Computed properties of Sn2Sc2S5 (P-3m1)

Sn2Sc2S5 was derived from Sn2Sb2Te5 (P-3m1; itself a constructed crystal) by replacing Sb by Sc, then replacing Te by S.

The geometry is from r2SCAN+rVV10 (our DFT code, 500 eV cutoff) under symmetry constraints. Single-point runs followed with the hybrid HSE06 (VASP) and SOGGA (VASP). Values from rVV10 (our DFT code) follow a separate relaxation.

Computing times, on virtual CPUs of a shared AMD EPYC server
Method | k-points | One run
r2SCAN+rVV10 (our DFT code) | 10×10×2 | 34 s on 1 CPU
r2SCAN+rVV10 (VASP) | 10×10×2 | not given
rVV10 (our DFT code) | 10×10×2 | 19 s on 1 CPU
SOGGA (VASP) | 10×10×2 | not given
r2SCAN (our DFT code) | 10×10×2 | 21 s on 1 CPU
HSE06 (VASP) | 6×6×1 | not given
One run is the wall time to compute the 9-atom cell from scratch, at fixed geometry with those k-points, plus any analysis of its bands, orbitals and charges, which differs between methods.

The formation energy's elemental references include the S8 molecule. SOGGA is a GGA for solids, which keeps the gradient expansion to second order. SOGGA typically makes a semiconductor's gap 1.2 eV too narrow.

Trigonal, P-3m1 (No. 164), with a = 3.858 Å, c = 15.852 Å
Sn 2d (1/3, 2/3, 0.1120)
Sc 2c (0, 0, 0.3310)
S 1a (0, 0, 0), 2d (1/3, 2/3, 0.4021), 2d (2/3, 1/3, 0.2260)

Sc has 6 S at 2.50 to 2.78 Å; Sn has 6 S at 2.85 to 2.87 Å.

Band gap (eV): r2SCAN+rVV10 gives 0.13, HSE06 gives 0.39, rVV10 gives 0.18, SOGGA gives 0.00
Formation energy (eV/atom): r2SCAN+rVV10 gives −1.401, rVV10 gives −1.334
Volume per atom (Å³): r2SCAN+rVV10 gives 22.70, rVV10 gives 23.44
Bulk modulus (GPa): rVV10 gives 44
Shear modulus (GPa): rVV10 gives 19
Highest TO phonon at Γ (cm⁻¹): r2SCAN+rVV10 gives 337, rVV10 gives 315

At 0 K, r2SCAN+rVV10 finds no imaginary vibration at the zone centre.